Relaxed structures: Pnma TiB(001) on I-43m Ca4Al6O13(100)

4 cells of TiB(001) on 1 of Ca4Al6O13(100), with [120] along [001]; the film is strained by +1.9% and +1.8% in the plane and −0.6% along its normal. The learned potential PET-MAD placed the film on the substrate, for up to three pairs of terminations. DFT then relaxed up to 6 Å on each side of the interface, with the rest of the substrate held and the rest of the film rigid, and the same atoms of each slab alone.

The interface (30 Al, 48 B, 20 Ca, 65 O and 48 Ti atoms), relaxed in r2SCAN+rVV10:
211
Lattice="8.7841 0 0 0 8.7841 0 0 0 50.4" pbc="T T F"
O 0.798 2.04 7.322
Ca 3.032 1.887 7.398
Al 0.293 3.564 7.892
O 1.289 4.854 8.324
O 4.991 1.2 8.418
Ca 7.353 1.173 8.521
O 7.483 3.464 8.48
O 5.714 5.687 8.98
O 3.197 3.094 9.145
Al 2.229 4.425 9.727
Al 6.621 4.373 9.701
Al 4.478 2.107 9.837
Al 4.611 6.43 9.994
O 8.444 0.33 10.169
O 3.149 5.717 10.495
O 5.654 3.172 10.578
O 1.282 3.696 11.023
O 7.582 5.138 10.958
O 3.624 1.178 11.059
O 5.221 7.58 11.081
Ca 1.317 1.418 11.168
Ca 7.533 7.421 11.187
Al 0.001 4.402 11.981
Al 4.389 8.777 12.073
Ca 5.776 3.036 12.84
Ca 2.992 5.713 12.845
O 5.582 0.815 13.044
O 8.02 3.184 12.982
O 0.766 5.644 12.959
O 3.183 7.943 13.027
O 1.229 1.229 13.43
O 7.555 7.555 13.43
Al 2.196 0 14.217
Al 6.588 0 14.217
Al 0 2.196 14.217
O 4.392 4.392 14.217
Al 0 6.588 14.217
O 7.555 1.229 15.004
O 1.229 7.555 15.004
O 3.163 0.787 15.446
O 0.787 3.163 15.446
O 7.997 5.621 15.446
O 5.621 7.997 15.446
Ca 3.043 3.043 15.566
Ca 5.742 5.742 15.566
Al 4.392 0 16.413
Al 0 4.392 16.413
Ca 7.434 1.349 17.259
Ca 1.349 7.434 17.259
O 5.179 1.229 17.379
O 7.555 3.605 17.379
O 1.229 5.179 17.379
O 3.605 7.555 17.379
O 3.163 3.163 17.822
O 5.621 5.621 17.822
O 0 0 18.609
Al 4.392 2.196 18.609
Al 2.196 4.392 18.609
Al 6.588 4.392 18.609
Al 4.392 6.588 18.609
O 5.621 3.163 19.396
O 3.163 5.621 19.396
O 3.605 1.229 19.838
O 1.229 3.605 19.838
O 7.555 5.179 19.838
O 5.179 7.555 19.838
Ca 1.349 1.349 19.958
Ca 7.434 7.434 19.958
Al 4.392 0 20.805
Al 0 4.392 20.805
Ca 5.742 3.043 21.651
Ca 3.043 5.742 21.651
O 5.621 0.787 21.771
O 7.997 3.163 21.771
O 0.787 5.621 21.771
O 3.163 7.997 21.771
O 1.229 1.229 22.214
O 7.555 7.555 22.214
Al 2.196 0 23.001
Al 6.588 0 23.001
Al 0 2.196 23.001
O 4.392 4.392 23.001
Al 0 6.588 23.001
O 7.555 1.229 23.788
O 1.229 7.555 23.788
O 3.194 0.826 24.159
O 0.908 3.193 24.157
Ca 5.801 5.701 24.219
O 5.625 7.964 24.252
O 8.175 5.745 24.431
Ca 3.197 3.049 24.593
Al 0.165 4.35 25.207
Al 4.261 8.648 25.154
O 7.507 3.638 25.931
O 3.349 7.312 25.862
Ca 0.942 7.431 25.945
O 4.694 4.693 26.029
Ca 7.256 1.322 26.112
O 4.859 1.114 26.211
O 1.672 4.922 26.181
Al 3.37 5.752 26.547
Al 6.206 4.177 26.937
O 0.229 0.362 26.971
Al 4.296 1.773 27.73
O 2.79 2.79 27.701
O 6.464 5.604 27.903
O 5.691 2.843 27.994
Al 1.835 4.253 28.01
O 2.943 5.652 28.27
O 0.214 4.452 28.567
Ca 1.424 0.944 28.691
O 3.828 0.513 28.854
Al 7.696 5.652 29.14
Ca 4.716 4.508 29.231
O 6.981 4.141 30.135
Ti 2.461 6.288 30.445
Ti 4.557 8.655 30.469
Ti 6.808 2.093 30.635
Ti 0.241 4.042 30.613
B 2.481 4.091 30.949
B 6.802 8.571 30.913
B 0.256 1.902 30.98
B 4.598 6.392 31
B 8.224 0.521 31.647
B 6.049 7.132 31.625
B 1.682 2.682 31.709
B 3.86 4.933 31.707
Ti 8.452 6.983 31.716
Ti 6.239 4.742 31.838
Ti 1.813 0.32 31.852
Ti 4.026 2.533 31.851
Ti 6.229 0.354 33
B 3.853 0.517 33.03
Ti 8.43 2.526 33.034
B 6.063 2.725 33.033
Ti 1.846 4.741 32.986
B 8.256 4.915 33.02
Ti 4.023 6.944 33.018
B 1.658 7.104 33.024
B 0.299 6.271 33.912
B 4.702 1.88 33.954
Ti 2.317 2.058 34.046
B 6.896 4.081 33.966
Ti 6.724 6.469 34.041
B 2.502 8.461 33.952
Ti 0.116 8.642 34.037
Ti 4.509 4.256 34.059
Ti 6.71 2.054 35.22
Ti 0.13 4.263 35.21
Ti 2.32 6.447 35.21
Ti 4.524 8.646 35.214
B 0.309 1.877 35.322
B 2.502 4.073 35.319
B 4.702 6.27 35.321
B 6.898 8.465 35.317
B 8.255 0.52 36.221
B 1.667 2.716 36.221
B 3.863 4.912 36.221
B 6.059 7.108 36.221
Ti 1.85 0.334 36.317
Ti 4.046 2.53 36.317
Ti 6.242 4.726 36.317
Ti 8.438 6.922 36.317
Ti 6.243 0.332 37.48
Ti 8.439 2.528 37.48
Ti 1.851 4.724 37.48
Ti 4.047 6.92 37.48
B 3.863 0.519 37.575
B 6.059 2.715 37.575
B 8.255 4.911 37.575
B 1.667 7.107 37.575
B 4.705 1.873 38.474
B 6.901 4.069 38.474
B 0.313 6.265 38.474
B 2.509 8.461 38.474
Ti 2.32 2.061 38.571
Ti 4.516 4.257 38.571
Ti 6.712 6.453 38.571
Ti 0.124 8.649 38.571
Ti 6.711 2.061 39.739
Ti 0.123 4.257 39.739
Ti 2.319 6.453 39.739
Ti 4.515 8.649 39.739
B 0.302 1.885 39.839
B 2.498 4.081 39.839
B 4.694 6.277 39.839
B 6.89 8.473 39.839
Ti 1.829 0.355 40.784
B 8.249 0.527 40.753
Ti 4.025 2.551 40.784
B 1.661 2.723 40.753
Ti 6.221 4.747 40.784
B 3.857 4.919 40.753
Ti 8.417 6.943 40.784
B 6.053 7.115 40.753
Ti 6.23 0.348 42.003
Ti 8.426 2.545 42.003
Ti 1.838 4.74 42.003
Ti 4.034 6.936 42.003
B 3.877 0.503 42.155
B 6.073 2.699 42.155
B 8.269 4.895 42.155
B 1.681 7.091 42.155
B 4.641 1.936 42.819
B 6.838 4.132 42.819
B 0.249 6.328 42.819
B 2.446 8.524 42.819
Ti 2.429 1.953 43.082
Ti 4.625 4.149 43.082
Ti 6.821 6.345 43.082
Ti 0.233 8.541 43.082

The strained slab of Pnma TiB(001) alone (48 B and 48 Ti atoms), relaxed in r2SCAN+rVV10:
96
Lattice="8.7841 0 0 0 8.7841 0 0 0 25.6" pbc="T T F"
Ti 6.843 1.941 6.561
Ti 0.255 4.137 6.561
Ti 2.451 6.333 6.561
Ti 4.647 8.529 6.561
B 0.242 1.954 6.899
B 2.438 4.15 6.899
B 4.634 6.346 6.899
B 6.83 8.542 6.899
B 8.257 0.527 7.613
B 1.669 2.723 7.612
B 3.865 4.919 7.612
B 6.061 7.115 7.612
Ti 1.848 0.348 7.684
Ti 4.044 2.544 7.684
Ti 6.24 4.74 7.684
Ti 8.436 6.936 7.684
Ti 6.238 0.349 8.937
B 3.874 0.518 8.915
Ti 8.434 2.546 8.937
B 6.07 2.714 8.915
Ti 1.846 4.742 8.937
B 8.266 4.91 8.915
Ti 4.042 6.938 8.937
B 1.678 7.106 8.915
B 4.707 1.881 9.831
B 6.903 4.077 9.831
B 0.315 6.272 9.831
B 2.511 8.469 9.831
Ti 2.337 2.055 9.939
Ti 4.533 4.251 9.939
Ti 6.729 6.447 9.939
Ti 0.141 8.643 9.939
Ti 6.72 2.064 11.116
Ti 0.132 4.26 11.116
Ti 2.328 6.456 11.116
Ti 4.524 8.652 11.116
B 0.322 1.875 11.224
B 2.518 4.071 11.224
B 4.714 6.267 11.224
B 6.91 8.463 11.224
B 8.265 0.521 12.124
B 1.677 2.717 12.124
B 3.873 4.913 12.124
B 6.069 7.109 12.124
Ti 1.86 0.335 12.22
Ti 4.056 2.531 12.22
Ti 6.252 4.727 12.22
Ti 8.448 6.923 12.22
Ti 6.253 0.333 13.382
Ti 8.449 2.529 13.382
Ti 1.861 4.725 13.382
Ti 4.057 6.921 13.382
B 3.873 0.519 13.477
B 6.069 2.715 13.477
B 8.265 4.911 13.477
B 1.677 7.107 13.477
B 4.715 1.874 14.377
B 6.911 4.07 14.377
B 0.323 6.266 14.377
B 2.519 8.462 14.377
Ti 2.33 2.061 14.474
Ti 4.526 4.257 14.474
Ti 6.722 6.453 14.474
Ti 0.134 8.649 14.474
Ti 6.721 2.062 15.642
Ti 0.133 4.258 15.642
Ti 2.329 6.454 15.642
Ti 4.525 8.65 15.642
B 0.312 1.886 15.742
B 2.508 4.082 15.742
B 4.704 6.277 15.742
B 6.9 8.474 15.742
Ti 1.839 0.356 16.686
B 8.259 0.527 16.655
Ti 4.035 2.552 16.686
B 1.671 2.723 16.655
Ti 6.231 4.748 16.686
B 3.867 4.919 16.655
Ti 8.427 6.944 16.686
B 6.063 7.115 16.655
Ti 6.24 0.349 17.906
Ti 8.436 2.545 17.906
Ti 1.848 4.741 17.906
Ti 4.044 6.937 17.906
B 3.887 0.504 18.058
B 6.083 2.7 18.058
B 8.279 4.896 18.058
B 1.691 7.092 18.058
B 4.652 1.936 18.721
B 6.848 4.133 18.721
B 0.26 6.329 18.721
B 2.455 8.525 18.721
Ti 2.439 1.953 18.984
Ti 4.635 4.149 18.984
Ti 6.831 6.345 18.984
Ti 0.243 8.541 18.984

The interface (30 Al, 48 B, 20 Ca, 65 O and 48 Ti atoms), relaxed in r2SCAN+rVV10:
211
Lattice="8.7841 0 0 0 8.7841 0 0 0 50.4" pbc="T T F"
O 0.798 2.04 7.443
Ca 3.032 1.887 7.519
Al 0.293 3.564 8.013
O 1.289 4.854 8.445
O 4.991 1.2 8.54
Ca 7.353 1.173 8.642
O 7.483 3.464 8.602
O 5.714 5.687 9.101
O 3.197 3.094 9.267
Al 2.229 4.425 9.848
Al 6.621 4.373 9.822
Al 4.478 2.107 9.959
Al 4.611 6.43 10.115
O 8.444 0.33 10.29
O 3.149 5.717 10.616
O 5.654 3.172 10.699
O 1.282 3.696 11.145
O 7.582 5.138 11.08
O 3.624 1.178 11.18
O 5.221 7.58 11.203
Ca 1.317 1.418 11.29
Ca 7.533 7.421 11.309
Al 0.001 4.402 12.103
Al 4.389 8.777 12.194
Ca 5.776 3.036 12.962
Ca 2.992 5.713 12.966
O 8.02 3.184 13.103
O 0.766 5.644 13.08
O 3.183 7.943 13.149
O 5.582 0.815 13.165
O 1.229 1.229 13.551
O 7.555 7.555 13.551
Al 2.196 0 14.338
Al 6.588 0 14.338
Al 0 2.196 14.338
O 4.392 4.392 14.338
Al 0 6.588 14.338
O 7.555 1.229 15.125
O 1.229 7.555 15.125
O 3.163 0.787 15.567
O 0.787 3.163 15.567
O 7.997 5.621 15.567
O 5.621 7.997 15.567
Ca 3.043 3.043 15.688
Ca 5.742 5.742 15.688
Al 4.392 0 16.534
Al 0 4.392 16.534
Ca 7.434 1.349 17.381
Ca 1.349 7.434 17.381
O 5.179 1.229 17.501
O 7.555 3.605 17.501
O 1.229 5.179 17.501
O 3.605 7.555 17.501
O 3.163 3.163 17.943
O 5.621 5.621 17.943
O 0 0 18.73
Al 4.392 2.196 18.73
Al 2.196 4.392 18.73
Al 6.588 4.392 18.73
Al 4.392 6.588 18.73
O 5.621 3.163 19.517
O 3.163 5.621 19.517
O 3.605 1.229 19.959
O 1.229 3.605 19.959
O 7.555 5.179 19.959
O 5.179 7.555 19.959
Ca 1.349 1.349 20.08
Ca 7.434 7.434 20.08
Al 4.392 0 20.926
Al 0 4.392 20.926
Ca 5.742 3.043 21.773
Ca 3.043 5.742 21.773
O 5.621 0.787 21.893
O 7.997 3.163 21.893
O 0.787 5.621 21.893
O 3.163 7.997 21.893
O 1.229 1.229 22.335
O 7.555 7.555 22.335
Al 2.196 0 23.122
Al 6.588 0 23.122
Al 0 2.196 23.122
O 4.392 4.392 23.122
Al 0 6.588 23.122
O 7.555 1.229 23.909
O 1.229 7.555 23.909
O 7.952 5.608 24.295
O 3.197 0.74 24.421
Ca 2.994 3.012 24.401
O 0.749 3.149 24.38
O 5.621 8.032 24.418
Ca 5.741 5.755 24.569
Al 8.703 4.397 25.286
Al 4.451 0.04 25.465
Ca 7.535 1.414 26.119
Ca 1.521 7.327 26.056
O 7.395 3.716 26.23
O 1.194 5.129 26.227
O 5.244 1.249 26.528
O 3.731 7.714 26.639
O 0.324 0.103 26.709
O 3.14 3.183 26.676
O 5.583 5.721 26.859
Al 2.128 4.392 27.455
Al 4.366 2.369 27.581
Al 6.566 4.479 27.564
Al 4.429 6.605 27.841
Ca 1.461 1.232 28.04
O 3.049 5.59 28.341
O 1.159 3.439 28.542
O 5.504 3.363 28.479
O 7.826 1.773 28.621
O 3.69 1.324 28.83
O 7.714 4.862 28.831
Ca 5.875 0.463 28.933
Al 8.294 3.313 29.567
B 3.641 5.443 29.763
B 8.238 1.045 29.881
B 1.648 3.255 29.958
B 4.922 6.498 30.136
Ti 5.233 3.891 30.53
Ti 7.896 5.909 30.505
Ti 3.157 1.743 30.672
B 0.801 1.872 30.728
B 2.949 4.128 30.683
B 6.326 7.238 30.735
B 7.461 8.495 30.707
Ti 0.947 8.357 30.853
Ti 3.008 6.248 31.798
Ti 7.454 1.767 31.89
Ti 0.929 4.041 31.889
B 7.29 4.166 31.897
Ti 5.139 8.543 31.922
B 5.072 2.038 31.979
B 0.717 6.404 32.051
B 2.857 8.62 32.066
Ti 5.754 5.809 32.75
B 5.927 3.389 32.781
B 8.137 5.518 32.821
B 3.7 1.212 32.907
Ti 3.55 3.572 32.925
B 1.515 7.764 32.936
Ti 7.877 7.883 32.891
Ti 1.345 1.361 32.976
Ti 5.754 1.359 34.105
Ti 7.946 3.533 34.084
Ti 1.365 5.718 34.125
Ti 3.556 7.934 34.132
B 8.123 1.152 34.197
B 1.544 3.358 34.209
B 3.743 5.566 34.165
B 5.918 7.752 34.178
B 0.695 1.999 35.123
B 2.908 4.199 35.106
B 5.101 6.383 35.056
B 7.285 8.583 35.099
Ti 3.082 1.828 35.205
Ti 5.285 4.031 35.172
Ti 7.465 6.201 35.171
Ti 0.867 8.402 35.208
Ti 7.472 1.817 36.351
B 5.092 2.003 36.446
Ti 0.884 4.013 36.351
B 7.288 4.199 36.446
Ti 3.08 6.209 36.351
B 0.7 6.395 36.446
Ti 5.276 8.405 36.351
B 2.896 8.591 36.446
B 3.737 1.162 37.358
B 5.933 3.357 37.358
B 8.129 5.554 37.358
B 1.54 7.75 37.358
Ti 1.353 1.345 37.451
Ti 3.549 3.541 37.451
Ti 5.745 5.737 37.451
Ti 7.941 7.933 37.451
Ti 5.737 1.356 38.599
Ti 7.933 3.552 38.599
Ti 1.345 5.748 38.599
Ti 3.541 7.944 38.599
B 8.12 1.17 38.684
B 1.531 3.366 38.684
B 3.727 5.562 38.684
B 5.923 7.758 38.684
B 0.694 2.009 39.589
B 2.89 4.205 39.589
B 5.086 6.401 39.589
B 7.282 8.597 39.589
Ti 3.056 1.84 39.732
Ti 5.252 4.036 39.732
Ti 7.448 6.232 39.732
Ti 0.86 8.428 39.732
Ti 7.478 1.812 40.873
B 5.071 2.021 40.939
Ti 0.89 4.008 40.873
B 7.267 4.217 40.939
Ti 3.086 6.204 40.873
B 0.679 6.413 40.939
Ti 5.282 8.4 40.873
B 2.875 8.609 40.939
B 3.737 1.159 41.878
B 5.933 3.355 41.878
B 8.129 5.551 41.878
B 1.541 7.747 41.878
Ti 1.357 1.342 41.96
Ti 3.553 3.538 41.96
Ti 5.749 5.734 41.96
Ti 7.945 7.93 41.96
Ti 5.731 1.359 42.977
Ti 7.927 3.555 42.977
Ti 1.339 5.751 42.977
Ti 3.535 7.947 42.977

The strained slab of Pnma TiB(001) alone (48 B and 48 Ti atoms), relaxed in r2SCAN+rVV10:
96
Lattice="8.7841 0 0 0 8.7841 0 0 0 25.92" pbc="T T F"
B 8.375 0.922 6.605
B 1.787 3.119 6.605
B 3.983 5.315 6.605
B 6.179 7.511 6.605
B 0.806 1.903 6.969
B 3.002 4.099 6.969
B 5.199 6.295 6.969
B 7.395 8.491 6.969
Ti 3.252 1.654 7.149
Ti 5.448 3.85 7.149
Ti 7.644 6.046 7.149
Ti 1.056 8.242 7.149
Ti 7.393 1.905 8.272
Ti 0.805 4.101 8.272
Ti 3.001 6.297 8.272
Ti 5.197 8.493 8.272
B 5.082 2.02 8.487
B 7.278 4.216 8.487
B 0.69 6.412 8.487
B 2.886 8.608 8.487
B 3.714 1.193 9.332
Ti 1.334 1.376 9.323
B 5.91 3.389 9.332
Ti 3.53 3.572 9.323
B 8.106 5.585 9.332
Ti 5.726 5.768 9.323
B 1.518 7.781 9.332
Ti 7.922 7.964 9.323
B 8.127 1.171 10.61
Ti 5.762 1.34 10.563
B 1.539 3.367 10.61
Ti 7.958 3.536 10.563
B 3.735 5.563 10.61
Ti 1.37 5.732 10.563
B 5.931 7.759 10.61
Ti 3.566 7.928 10.563
B 0.709 2.001 11.524
B 2.905 4.197 11.524
B 5.101 6.393 11.524
B 7.297 8.589 11.524
Ti 3.076 1.83 11.631
Ti 5.272 4.026 11.631
Ti 7.468 6.222 11.631
Ti 0.88 8.418 11.631
Ti 7.472 1.826 12.786
Ti 0.884 4.022 12.786
Ti 3.08 6.218 12.786
Ti 5.276 8.414 12.786
B 5.092 2.012 12.881
B 7.288 4.208 12.881
B 0.7 6.404 12.881
B 2.896 8.6 12.881
B 3.737 1.171 13.793
B 5.933 3.367 13.793
B 8.129 5.563 13.793
B 1.541 7.759 13.793
Ti 1.353 1.354 13.886
Ti 3.549 3.55 13.886
Ti 5.745 5.746 13.886
Ti 7.941 7.942 13.886
Ti 5.737 1.365 15.035
Ti 7.933 3.561 15.035
Ti 1.345 5.757 15.035
Ti 3.541 7.953 15.035
B 8.12 1.179 15.12
B 1.532 3.375 15.12
B 3.728 5.571 15.12
B 5.923 7.767 15.12
B 0.694 2.018 16.024
B 2.89 4.214 16.024
B 5.086 6.41 16.024
B 7.282 8.606 16.024
Ti 3.056 1.849 16.167
Ti 5.252 4.045 16.167
Ti 7.448 6.241 16.167
Ti 0.86 8.437 16.167
Ti 7.478 1.821 17.308
Ti 0.89 4.017 17.308
Ti 3.086 6.213 17.308
Ti 5.282 8.409 17.308
B 5.071 2.03 17.374
B 7.267 4.226 17.374
B 0.679 6.422 17.374
B 2.875 8.618 17.374
B 3.738 1.168 18.313
B 5.934 3.364 18.313
B 8.13 5.56 18.313
B 1.542 7.756 18.313
Ti 1.357 1.351 18.395
Ti 3.553 3.547 18.395
Ti 5.749 5.743 18.395
Ti 7.945 7.939 18.395
Ti 5.731 1.368 19.412
Ti 7.928 3.564 19.412
Ti 1.339 5.76 19.412
Ti 3.535 7.956 19.412

The interface (30 Al, 48 B, 20 Ca, 65 O and 48 Ti atoms), relaxed in r2SCAN+rVV10:
211
Lattice="8.7841 0 0 0 8.7841 0 0 0 50.4" pbc="T T F"
O 0.798 2.04 7.204
Ca 3.032 1.887 7.28
Al 0.293 3.564 7.774
O 1.289 4.854 8.206
O 4.991 1.2 8.3
Ca 7.353 1.173 8.403
O 7.483 3.464 8.363
O 5.714 5.687 8.862
O 3.197 3.094 9.028
Al 2.229 4.425 9.609
Al 6.621 4.373 9.583
Al 4.478 2.107 9.72
Al 4.611 6.43 9.876
O 8.444 0.33 10.051
O 3.149 5.717 10.377
O 5.654 3.172 10.46
O 7.582 5.138 10.841
O 3.624 1.178 10.941
O 1.282 3.696 10.905
O 5.221 7.58 10.964
Ca 1.317 1.418 11.05
Ca 7.533 7.421 11.07
Al 0.001 4.402 11.864
Al 4.389 8.777 11.955
Ca 5.776 3.036 12.723
Ca 2.992 5.713 12.727
O 0.766 5.644 12.841
O 5.582 0.815 12.926
O 8.02 3.184 12.864
O 3.183 7.943 12.91
O 1.229 1.229 13.312
O 7.555 7.555 13.312
Al 2.196 0 14.099
Al 6.588 0 14.099
Al 0 2.196 14.099
O 4.392 4.392 14.099
Al 0 6.588 14.099
O 7.555 1.229 14.886
O 1.229 7.555 14.886
O 3.163 0.787 15.328
O 0.787 3.163 15.328
O 7.997 5.621 15.328
O 5.621 7.997 15.328
Ca 3.043 3.043 15.448
Ca 5.742 5.742 15.448
Al 4.392 0 16.295
Al 0 4.392 16.295
Ca 7.434 1.349 17.141
Ca 1.349 7.434 17.141
O 5.179 1.229 17.262
O 7.555 3.605 17.262
O 1.229 5.179 17.262
O 3.605 7.555 17.262
O 3.163 3.163 17.704
O 5.621 5.621 17.704
O 0 0 18.491
Al 4.392 2.196 18.491
Al 2.196 4.392 18.491
Al 6.588 4.392 18.491
Al 4.392 6.588 18.491
O 5.621 3.163 19.278
O 3.163 5.621 19.278
O 3.605 1.229 19.72
O 1.229 3.605 19.72
O 7.555 5.179 19.72
O 5.179 7.555 19.72
Ca 1.349 1.349 19.84
Ca 7.434 7.434 19.84
Al 4.392 0 20.687
Al 0 4.392 20.687
Ca 5.742 3.043 21.533
Ca 3.043 5.742 21.533
O 5.621 0.787 21.654
O 7.997 3.163 21.654
O 0.787 5.621 21.654
O 3.163 7.997 21.654
O 1.229 1.229 22.096
O 7.555 7.555 22.096
Al 2.196 0 22.883
Al 6.588 0 22.883
Al 0 2.196 22.883
O 4.392 4.392 22.883
Al 0 6.588 22.883
O 7.555 1.229 23.67
O 1.229 7.555 23.67
O 3.14 0.785 24.088
O 0.795 3.221 24.106
O 5.577 7.899 24.056
O 8.115 5.74 24.245
Ca 3.033 3.001 24.28
Ca 5.851 5.661 24.274
Al 4.351 8.718 25
Al 0.052 4.419 25.154
O 5.12 1.321 25.727
Ca 7.441 1.463 25.911
O 7.402 3.743 25.871
Ca 1.117 7.391 25.855
O 3.501 7.554 26.078
O 1.2 5.115 26.328
O 5.578 5.751 26.607
O 2.895 3.062 26.692
O 0.348 0.373 26.768
Al 4.31 2.092 27.047
Al 4.159 6.463 27.208
Al 6.556 4.421 27.255
Al 2.127 4.37 27.611
O 5.512 3.13 27.754
O 3.921 0.895 28.254
Ca 1.654 1.146 28.265
O 3.256 5.584 28.417
O 7.658 4.843 28.494
O 1.306 3.554 28.994
O 7.862 1.941 29.265
Ca 5.53 1.776 29.434
Al 8.307 3.658 29.503
Ti 3.918 5.45 30.675
Ti 8.35 1.073 30.864
Ti 1.88 3.279 30.866
Ti 6.185 7.594 30.908
B 1.787 1.061 31.134
B 6.127 5.427 31.073
B 8.364 7.632 31.105
B 4.038 3.267 31.154
Ti 8.244 5.578 31.908
Ti 1.685 7.753 31.855
Ti 3.852 1.182 31.975
Ti 6.064 3.409 32.02
B 6.297 0.932 32.11
B 8.528 3.173 32.069
B 1.927 5.33 32.112
B 4.114 7.517 32.098
B 3.244 6.203 32.925
B 7.633 1.821 32.956
B 1.054 4.017 32.971
B 5.436 8.387 32.977
Ti 1.221 1.645 33.169
Ti 3.419 3.857 33.184
Ti 5.601 6.025 33.16
Ti 7.809 8.218 33.166
Ti 5.621 1.63 34.246
Ti 7.82 3.837 34.228
Ti 1.225 6.031 34.224
Ti 3.418 8.209 34.23
B 3.254 1.798 34.371
B 5.45 3.999 34.377
B 7.645 6.195 34.371
B 1.056 8.39 34.371
B 1.903 0.955 35.297
B 4.098 3.152 35.303
B 6.293 5.352 35.3
B 8.493 7.543 35.296
Ti 8.294 1.156 35.364
Ti 1.705 3.351 35.368
Ti 3.902 5.547 35.37
Ti 6.096 7.739 35.37
Ti 3.91 1.145 36.527
Ti 6.106 3.341 36.527
Ti 8.302 5.537 36.527
Ti 1.714 7.733 36.527
B 6.292 0.961 36.621
B 8.488 3.157 36.621
B 1.9 5.353 36.621
B 4.096 7.549 36.621
B 7.647 1.802 37.533
B 1.058 3.998 37.533
B 3.255 6.194 37.533
B 5.45 8.39 37.533
Ti 1.242 1.614 37.626
Ti 3.438 3.81 37.626
Ti 5.634 6.006 37.626
Ti 7.83 8.202 37.626
Ti 5.647 1.604 38.768
Ti 7.843 3.8 38.768
Ti 1.255 5.996 38.768
Ti 3.451 8.192 38.768
B 3.254 1.802 38.865
B 5.45 3.998 38.865
B 7.646 6.194 38.865
B 1.058 8.39 38.865
B 1.907 0.954 39.774
B 4.103 3.15 39.774
B 6.299 5.346 39.774
B 8.495 7.542 39.774
Ti 8.322 1.125 39.907
Ti 1.734 3.321 39.907
Ti 3.93 5.517 39.907
Ti 6.126 7.713 39.907
Ti 3.929 1.125 40.991
Ti 6.125 3.321 40.991
Ti 8.321 5.517 40.991
Ti 1.733 7.713 40.991
B 6.318 0.935 41.171
B 8.514 3.131 41.171
B 1.926 5.327 41.171
B 4.122 7.523 41.171
B 7.649 1.8 42.028
B 1.061 3.996 42.028
B 3.257 6.192 42.028
B 5.453 8.388 42.028
Ti 1.272 1.59 42.262
Ti 3.468 3.786 42.262
Ti 5.664 5.982 42.262
Ti 7.86 8.178 42.262
B 3.372 1.684 43.088
B 5.568 3.88 43.088
B 7.764 6.076 43.088
B 1.176 8.272 43.088
Ti 5.567 1.685 43.238
Ti 7.763 3.881 43.238
Ti 1.175 6.077 43.238
Ti 3.371 8.273 43.238

The strained slab of Pnma TiB(001) alone (48 B and 48 Ti atoms), relaxed in r2SCAN+rVV10:
96
Lattice="8.7841 0 0 0 8.7841 0 0 0 25.6" pbc="T T F"
Ti 8.363 1.068 6.626
Ti 1.775 3.264 6.626
Ti 3.971 5.46 6.626
Ti 6.167 7.657 6.626
B 1.768 1.075 6.811
B 3.965 3.271 6.811
B 6.16 5.467 6.811
B 8.357 7.663 6.811
Ti 3.882 1.157 7.586
Ti 6.078 3.353 7.586
Ti 8.274 5.549 7.586
Ti 1.686 7.745 7.586
B 6.304 0.931 7.851
B 8.5 3.127 7.851
B 1.912 5.323 7.851
B 4.108 7.519 7.851
B 7.634 1.797 8.704
B 1.046 3.993 8.704
B 3.242 6.189 8.704
B 5.438 8.385 8.704
Ti 1.227 1.616 8.883
Ti 3.423 3.812 8.883
Ti 5.619 6.008 8.883
Ti 7.815 8.204 8.883
Ti 5.611 1.625 9.96
Ti 7.807 3.821 9.96
Ti 1.219 6.017 9.96
Ti 3.415 8.213 9.96
B 3.252 1.787 10.095
B 5.448 3.983 10.095
B 7.644 6.179 10.095
B 1.056 8.375 10.095
B 1.899 0.945 11.021
B 4.095 3.141 11.021
B 6.291 5.337 11.021
B 8.486 7.532 11.021
Ti 8.289 1.143 11.09
Ti 1.7 3.339 11.09
Ti 3.897 5.535 11.09
Ti 6.093 7.731 11.09
Ti 3.906 1.132 12.25
Ti 6.103 3.328 12.25
Ti 8.299 5.524 12.25
Ti 1.71 7.721 12.25
B 6.289 0.948 12.345
B 8.485 3.144 12.345
B 1.897 5.34 12.345
B 4.093 7.536 12.345
Ti 1.239 1.602 13.35
B 7.643 1.789 13.257
Ti 3.435 3.798 13.35
B 1.055 3.985 13.257
Ti 5.631 5.994 13.35
B 3.251 6.181 13.257
Ti 7.827 8.19 13.35
B 5.447 8.377 13.257
Ti 5.643 1.591 14.492
Ti 7.839 3.787 14.492
Ti 1.251 5.983 14.492
Ti 3.447 8.179 14.492
B 3.251 1.789 14.588
B 5.447 3.985 14.588
B 7.643 6.181 14.588
B 1.055 8.377 14.588
B 1.904 0.941 15.498
B 4.1 3.137 15.498
B 6.296 5.333 15.498
B 8.492 7.529 15.498
Ti 8.319 1.113 15.63
Ti 1.731 3.309 15.63
Ti 3.927 5.505 15.63
Ti 6.123 7.701 15.63
Ti 3.926 1.112 16.714
Ti 6.122 3.308 16.714
Ti 8.318 5.504 16.714
Ti 1.73 7.7 16.714
B 6.315 0.922 16.894
B 8.511 3.118 16.894
B 1.923 5.314 16.894
B 4.119 7.51 16.894
B 7.646 1.787 17.752
B 1.058 3.983 17.752
B 3.254 6.179 17.752
B 5.45 8.375 17.752
Ti 1.269 1.577 17.986
Ti 3.465 3.773 17.986
Ti 5.661 5.969 17.986
Ti 7.857 8.165 17.986
B 3.369 1.671 18.811
B 5.565 3.867 18.811
B 7.761 6.063 18.811
B 1.173 8.259 18.811
Ti 5.563 1.672 18.961
Ti 7.759 3.868 18.961
Ti 1.171 6.064 18.961
Ti 3.367 8.26 18.961
